Relaxed structures: SrZrO3/PbZr0.5Ti0.5O3 on SrZrO3(001)

Each layer is strained to the substrate's lattice, and an alloy is one ordered cell. In a superlattice, the layers' middles were held while the interfaces relaxed.

Bulk PbZr0.5Ti0.5O3, strained in its (001) plane, started from a⁻a⁻c⁻ tilts (PbZr0.5Ti0.5O3), relaxed in r2SCAN:
{"group": "P-1", "cell": {"a": 5.694, "b": 5.694, "c": 5.729, "alpha": 92.03, "beta": 118.84, "gamma": 118.63}, "sites": [["O", "2i", 0.0012, 0.7773, 0.2913], ["O", "2i", 0.0543, 0.7405, 0.7954], ["O", "2i", 0.486, 0.7104, 0.7088], ["Pb", "2i", 0.4838, 0.2492, 0.7329], ["Ti", "1g", 0, 0.5, 0.5], ["Zr", "1a", 0, 0, 0]]}

A superlattice of the two layers (72 O, 11 Pb, 13 Sr, 5 Ti and 19 Zr atoms), relaxed in r2SCAN:
120
Lattice="5.812 0 0 0 5.812 0 -0.1895 0 48.5025" pbc="T T T"
O 4.088 1.182 0.126
O 4.59 4.109 0.144
Pb 2.949 0.254 2.015
O 2.609 2.7 1.963
Pb 5.763 3.224 2.046
O 0.24 5.683 2.034
O 4.341 1.324 3.772
O 4.411 4.308 3.755
Ti 5.78 0.125 3.966
Zr 2.884 3.01 3.987
O 1.391 1.338 4.208
O 1.356 4.321 4.189
Pb 0.023 3.149 5.929
O 5.482 5.683 5.877
Pb 2.779 0.225 5.977
O 3.152 2.776 6.027
O 1.428 1.492 7.666
O 1.434 4.326 7.667
Zr 5.743 0 7.933
Ti 2.837 2.906 7.933
O 4.24 1.486 8.199
O 4.246 4.32 8.199
O 2.503 2.906 9.843
Pb 2.915 0.001 9.907
Pb 5.631 2.907 9.924
O 0.23 0 9.988
O 4.3 1.414 11.633
O 4.306 4.392 11.633
Ti 5.709 0 11.899
Zr 2.803 2.906 11.899
O 1.299 1.42 12.165
O 1.305 4.398 12.165
O 5.375 0 13.81
Pb -0.026 2.905 13.874
Pb 2.691 5.811 13.891
O 3.102 2.906 13.955
O 1.301 1.503 15.614
O 1.332 4.32 15.594
Zr 5.713 5.774 15.845
Ti 2.844 2.946 15.862
O 4.139 1.497 16.109
O 4.12 4.357 16.091
Pb 2.954 0.131 17.841
O 2.408 2.882 17.765
O 0.044 0.167 17.933
Pb 5.74 2.648 17.869
O 4.148 1.477 19.596
O 4.2 4.524 19.704
Zr 2.763 2.988 19.811
Ti 5.683 5.76 19.874
O 1.164 1.564 20.051
O 1.271 4.555 20.079
Sr 2.759 0.129 21.767
O 5.318 0.215 21.786
Pb 5.682 2.691 21.79
O 3.013 2.833 21.845
O 1.572 4.68 23.626
O 1.046 1.723 23.655
Zr 2.733 2.925 23.908
Zr 5.665 5.772 23.89
O 3.991 1.283 24.178
O 4.382 4.205 24.223
O 0.245 0.121 25.926
Sr 5.6 2.721 25.929
O 2.295 3.028 25.944
Sr 2.767 5.667 25.917
O 3.981 1.261 27.66
O 4.385 4.161 27.661
Zr 5.63 0.004 27.985
Zr 2.727 2.917 27.987
O 1.073 1.661 28.303
O 1.474 4.57 28.311
Sr 2.684 0.174 30.033
O 3.158 2.804 30.034
Sr 5.663 3.076 30.029
O 5.19 5.712 30.03
O 1.06 1.658 31.757
O 1.467 4.564 31.757
Zr 5.623 0 32.079
Zr 2.717 2.906 32.079
O 3.966 1.248 32.402
O 4.373 4.154 32.402
O 0.244 0.105 34.132
Sr 5.587 2.737 34.132
O 2.284 3.011 34.132
Sr 2.752 5.643 34.132
O 3.966 1.248 35.863
O 4.373 4.154 35.863
Zr 5.623 0 36.185
Zr 2.717 2.906 36.185
O 1.06 1.658 36.508
O 1.467 4.564 36.508
Sr 2.681 0.169 38.238
O 3.15 2.801 38.238
Sr 5.658 3.075 38.238
O 5.19 5.707 38.238
O 1.063 1.656 39.949
O 1.462 4.563 39.949
Zr 5.622 0.003 40.277
Zr 2.714 2.909 40.274
O 3.969 1.256 40.601
O 4.367 4.162 40.601
O 0.253 0.111 42.315
Sr 5.582 2.741 42.318
O 2.266 3.018 42.311
Sr 2.75 5.647 42.316
O 3.964 1.259 44.028
O 4.362 4.167 44.026
Zr 2.706 2.914 44.345
Zr 5.62 0.009 44.353
O 1.053 1.666 44.672
O 1.459 4.569 44.674
Sr 2.678 0.188 46.4
O 3.146 2.804 46.383
Sr -0.167 3.103 46.397
O 5.186 5.705 46.395
O 1.088 1.61 48.058
O 1.413 4.519 48.102
Zr 5.615 0.073 48.421
Zr 2.707 2.965 48.397
